Relaxed structures from a DFT study of MoOF3 adsorbed on Mo(321)

They can include metastable forms and reference structures, such as a clean host or a free molecule. Learned potentials proposed many of the starting structures, and made any amorphous part.

A slab (F3Mo67O), relaxed in rev-vdW-DF2 with the first 30 atoms held:
71
Lattice="9.9571 0 0 -1.9914 11.1768 0 0 0 22.5" pbc="T T F"
Mo 0 0 6
Mo 7.966 1.863 6
Mo 5.974 3.726 6
Mo 3.983 5.588 6
Mo 1.991 7.451 6
Mo 0 9.314 6
Mo 2.987 0.532 6.841
Mo 0.996 2.395 6.841
Mo 8.961 4.258 6.841
Mo 6.97 6.121 6.841
Mo 4.978 7.983 6.841
Mo 2.987 9.846 6.841
Mo 5.974 1.065 7.683
Mo 3.983 2.927 7.683
Mo 1.991 4.79 7.683
Mo 0 6.653 7.683
Mo 7.966 8.516 7.683
Mo 5.974 10.379 7.683
Mo 8.961 1.597 8.525
Mo 6.97 3.46 8.525
Mo 4.978 5.322 8.525
Mo 2.987 7.185 8.525
Mo 0.996 9.048 8.525
Mo -0.996 10.911 8.525
Mo 3.983 0.266 9.366
Mo 1.991 2.129 9.366
Mo 0 3.992 9.366
Mo 7.966 5.854 9.366
Mo 5.974 7.717 9.366
Mo 3.983 9.58 9.366
Mo 6.98 0.795 10.176
Mo 4.996 2.67 10.215
Mo 3.006 4.522 10.213
Mo 1.014 6.378 10.221
Mo -0.974 8.239 10.212
Mo 6.988 10.109 10.215
Mo 0.041 1.323 11.067
Mo 8.012 3.157 11.078
Mo 6.024 5.033 11.07
Mo 4.026 6.897 11.068
Mo 2.03 8.756 11.063
Mo 0.033 10.635 11.069
Mo 4.993 0.003 11.846
Mo 3.028 1.853 11.902
Mo 1.033 3.684 11.923
Mo -0.968 5.551 11.927
Mo 7.003 7.439 11.923
Mo 4.993 9.306 11.889
Mo 7.97 0.503 12.739
Mo 5.984 2.361 12.743
Mo 8.004 9.841 12.74
Mo 4 4.278 12.766
Mo 1.999 6.105 12.763
Mo 0.011 7.974 12.769
Mo 6.942 4.838 13.484
Mo 4.952 6.671 13.504
Mo 3 8.537 13.46
Mo 1.054 10.388 13.457
Mo 1.023 1.045 13.577
Mo 8.91 2.925 13.608
Mo 4.035 1.581 14.217
Mo 2.013 3.482 14.22
Mo -0.012 5.295 14.221
Mo 7.954 7.197 14.26
Mo 5.948 9.027 14.316
Mo 3.951 10.971 14.334
Mo 8.919 0.172 15.186
F 8.382 2.103 15.581
F 0.81 0.845 15.705
O 5.214 10.41 15.734
F 7.589 9.405 15.754

A slab (F3Mo67O), relaxed in rev-vdW-DF2 with the first 30 atoms held:
71
Lattice="9.9571 0 0 -1.9914 11.1768 0 0 0 22.5" pbc="T T F"
Mo 0 0 6
Mo 7.966 1.863 6
Mo 5.974 3.726 6
Mo 3.983 5.588 6
Mo 1.991 7.451 6
Mo 0 9.314 6
Mo 2.987 0.532 6.841
Mo 0.996 2.395 6.841
Mo 8.961 4.258 6.841
Mo 6.97 6.121 6.841
Mo 4.978 7.983 6.841
Mo 2.987 9.846 6.841
Mo 5.974 1.065 7.683
Mo 3.983 2.927 7.683
Mo 1.991 4.79 7.683
Mo 0 6.653 7.683
Mo 7.966 8.516 7.683
Mo 5.974 10.379 7.683
Mo 8.961 1.597 8.525
Mo 6.97 3.46 8.525
Mo 4.978 5.322 8.525
Mo 2.987 7.185 8.525
Mo 0.996 9.048 8.525
Mo -0.996 10.911 8.525
Mo 3.983 0.266 9.366
Mo 1.991 2.129 9.366
Mo 0 3.992 9.366
Mo 7.966 5.854 9.366
Mo 5.974 7.717 9.366
Mo 3.983 9.58 9.366
Mo 6.989 0.797 10.214
Mo 4.996 2.663 10.202
Mo 3.004 4.527 10.208
Mo 1.008 6.383 10.219
Mo -0.977 8.244 10.222
Mo 6.981 10.105 10.177
Mo 0.045 1.288 11.068
Mo 8.009 3.163 11.057
Mo 6.008 5.03 11.065
Mo 4.012 6.912 11.087
Mo 2.033 8.76 11.096
Mo 0.036 10.622 11.082
Mo 3.031 1.858 11.892
Mo 1.032 3.679 11.899
Mo -0.964 5.563 11.906
Mo 6.982 7.421 11.892
Mo 5.011 9.299 11.871
Mo 3.05 11.157 11.887
Mo 8.003 0.502 12.738
Mo 4.022 4.246 12.75
Mo 7.97 9.799 12.745
Mo 6.002 2.373 12.761
Mo 2.023 6.053 12.752
Mo 0.02 7.903 12.828
Mo 8.935 2.94 13.471
Mo 6.936 4.773 13.492
Mo 4.968 6.727 13.494
Mo 1.03 10.515 13.525
Mo 0.983 1.1 13.604
Mo 2.916 8.485 13.579
Mo 4.011 1.613 14.234
Mo 2.004 3.432 14.221
Mo -0.015 5.221 14.238
Mo 4.015 10.877 14.197
Mo 7.96 7.014 14.295
Mo 5.93 9.082 14.323
O 0.911 8.771 14.59
Mo -0.974 9.524 15.063
F 0.724 0.323 15.589
F 7.05 9.635 15.993
F -1.085 7.678 16.064

A slab (F3Mo67O), relaxed in rev-vdW-DF2 with the first 30 atoms held:
71
Lattice="9.9571 0 0 -1.9914 11.1768 0 0 0 22.5" pbc="T T F"
Mo 0 0 6
Mo 7.966 1.863 6
Mo 5.974 3.726 6
Mo 3.983 5.588 6
Mo 1.991 7.451 6
Mo 0 9.314 6
Mo 2.987 0.532 6.841
Mo 0.996 2.395 6.841
Mo 8.961 4.258 6.841
Mo 6.97 6.121 6.841
Mo 4.978 7.983 6.841
Mo 2.987 9.846 6.841
Mo 5.974 1.065 7.683
Mo 3.983 2.927 7.683
Mo 1.991 4.79 7.683
Mo 0 6.653 7.683
Mo 7.966 8.516 7.683
Mo 5.974 10.379 7.683
Mo 8.961 1.597 8.525
Mo 6.97 3.46 8.525
Mo 4.978 5.322 8.525
Mo 2.987 7.185 8.525
Mo 0.996 9.048 8.525
Mo -0.996 10.911 8.525
Mo 3.983 0.266 9.366
Mo 1.991 2.129 9.366
Mo 0 3.992 9.366
Mo 7.966 5.854 9.366
Mo 5.974 7.717 9.366
Mo 3.983 9.58 9.366
Mo 6.984 0.798 10.218
Mo 4.994 2.655 10.175
Mo 3.008 4.526 10.214
Mo 1.019 6.384 10.212
Mo -0.975 8.243 10.214
Mo 6.991 10.107 10.216
Mo 0.029 1.32 11.077
Mo 8.009 3.172 11.076
Mo 6.024 5.02 11.062
Mo 4.032 6.894 11.067
Mo 2.036 8.761 11.067
Mo 0.04 10.62 11.068
Mo 3.007 1.853 11.84
Mo 1.03 3.709 11.907
Mo -0.953 5.541 11.918
Mo 7.013 7.418 11.901
Mo 5.017 9.292 11.909
Mo 2.996 11.172 11.904
Mo 3.99 4.219 12.716
Mo 7.994 0.508 12.766
Mo 5.969 2.384 12.766
Mo 2.009 6.125 12.768
Mo 0.03 7.969 12.758
Mo 7.994 9.834 12.766
Mo 1.049 1.065 13.467
Mo 4.949 6.684 13.465
Mo 2.969 8.533 13.493
Mo 1.01 10.406 13.489
Mo 8.97 2.904 13.612
Mo 6.951 4.811 13.567
Mo 2.01 3.438 14.204
Mo 0.028 5.337 14.222
Mo 7.972 7.188 14.211
Mo 5.991 8.985 14.237
Mo 4.075 10.845 14.274
Mo 3.952 1.655 14.371
Mo 6.661 2.276 15.282
F 6.466 4.29 15.583
F 8.643 2.533 15.704
O 4.857 2.226 15.929
F 6.895 0.399 16.082

A slab (F3Mo67O), relaxed in rev-vdW-DF2 with the first 30 atoms held:
71
Lattice="9.9571 0 0 -1.9914 11.1768 0 0 0 22.5" pbc="T T F"
Mo 0 0 6
Mo 7.966 1.863 6
Mo 5.974 3.726 6
Mo 3.983 5.588 6
Mo 1.991 7.451 6
Mo 0 9.314 6
Mo 2.987 0.532 6.841
Mo 0.996 2.395 6.841
Mo 8.961 4.258 6.841
Mo 6.97 6.121 6.841
Mo 4.978 7.983 6.841
Mo 2.987 9.846 6.841
Mo 5.974 1.065 7.683
Mo 3.983 2.927 7.683
Mo 1.991 4.79 7.683
Mo 0 6.653 7.683
Mo 7.966 8.516 7.683
Mo 5.974 10.379 7.683
Mo 8.961 1.597 8.525
Mo 6.97 3.46 8.525
Mo 4.978 5.322 8.525
Mo 2.987 7.185 8.525
Mo 0.996 9.048 8.525
Mo -0.996 10.911 8.525
Mo 3.983 0.266 9.366
Mo 1.991 2.129 9.366
Mo 0 3.992 9.366
Mo 7.966 5.854 9.366
Mo 5.974 7.717 9.366
Mo 3.983 9.58 9.366
Mo 6.985 0.793 10.213
Mo 5.005 2.655 10.212
Mo 2.997 4.522 10.182
Mo 1.017 6.392 10.216
Mo -0.974 8.25 10.21
Mo 6.987 10.103 10.215
Mo 0.04 1.307 11.05
Mo 7.995 3.185 11.077
Mo 6.021 5.039 11.068
Mo 4.036 6.883 11.078
Mo 2.051 8.752 11.072
Mo 0.045 10.618 11.066
Mo 3.001 1.856 11.887
Mo 1.005 3.724 11.855
Mo -0.935 5.591 11.894
Mo 7.011 7.411 11.933
Mo 5.008 9.268 11.925
Mo 3.023 11.175 11.941
Mo 8.019 0.492 12.742
Mo 3.982 4.224 12.712
Mo 2.014 6.098 12.748
Mo 6.066 2.378 12.816
Mo 0.023 8 12.767
Mo 7.986 9.821 12.76
Mo 9.03 2.948 13.449
Mo 0.956 1.079 13.467
Mo 2.988 8.54 13.49
Mo 0.967 10.393 13.488
Mo 7.051 4.826 13.581
Mo 4.939 6.641 13.633
Mo 0.066 5.318 14.22
Mo 8.013 7.205 14.241
Mo 5.943 9.047 14.227
Mo 3.791 1.581 14.27
Mo 1.954 3.48 14.338
Mo 4.029 10.991 14.255
O 5.721 1.874 14.923
Mo 4.975 3.853 14.986
F 4.485 5.751 15.595
F 6.871 4.389 15.668
F 3.114 2.831 16.049

A slab (F3Mo67O), relaxed in rev-vdW-DF2 with the first 30 atoms held:
71
Lattice="9.9571 0 0 -1.9914 11.1768 0 0 0 22.5" pbc="T T F"
Mo 0 0 6
Mo 7.966 1.863 6
Mo 5.974 3.726 6
Mo 3.983 5.588 6
Mo 1.991 7.451 6
Mo 0 9.314 6
Mo 2.987 0.532 6.841
Mo 0.996 2.395 6.841
Mo 8.961 4.258 6.841
Mo 6.97 6.121 6.841
Mo 4.978 7.983 6.841
Mo 2.987 9.846 6.841
Mo 5.974 1.065 7.683
Mo 3.983 2.927 7.683
Mo 1.991 4.79 7.683
Mo 0 6.653 7.683
Mo 7.966 8.516 7.683
Mo 5.974 10.379 7.683
Mo 8.961 1.597 8.525
Mo 6.97 3.46 8.525
Mo 4.978 5.322 8.525
Mo 2.987 7.185 8.525
Mo 0.996 9.048 8.525
Mo -0.996 10.911 8.525
Mo 3.983 0.266 9.366
Mo 1.991 2.129 9.366
Mo 0 3.992 9.366
Mo 7.966 5.854 9.366
Mo 5.974 7.717 9.366
Mo 3.983 9.58 9.366
Mo 6.989 0.796 10.221
Mo 4.993 2.646 10.18
Mo 3.007 4.52 10.214
Mo 1.017 6.382 10.209
Mo -0.977 8.241 10.212
Mo 6.992 10.106 10.215
Mo 0.034 1.323 11.08
Mo 8.006 3.184 11.085
Mo 6.019 5.022 11.053
Mo 4.032 6.894 11.069
Mo 2.035 8.758 11.064
Mo 0.042 10.619 11.064
Mo 3.019 1.84 11.857
Mo 1.041 3.708 11.9
Mo -0.946 5.544 11.919
Mo 7.015 7.414 11.906
Mo 5.018 9.292 11.908
Mo 3.018 11.155 11.9
Mo 3.998 4.228 12.714
Mo 7.99 0.502 12.771
Mo 5.979 2.386 12.755
Mo 2.017 6.122 12.767
Mo 0.033 7.965 12.756
Mo 7.997 9.836 12.761
Mo 1.043 1.06 13.462
Mo 4.945 6.681 13.471
Mo 2.972 8.546 13.494
Mo 1.009 10.406 13.49
Mo 8.978 2.905 13.609
Mo 6.924 4.832 13.647
Mo 1.998 3.458 14.197
Mo 0.046 5.32 14.218
Mo 7.984 7.196 14.219
Mo 5.981 8.994 14.231
Mo 3.974 1.574 14.274
Mo 4.067 10.846 14.307
Mo 6.683 2.417 15.272
O 6.468 4.231 15.485
F 8.656 2.389 15.669
F 4.686 2.351 16.042
F 6.658 0.519 16.142
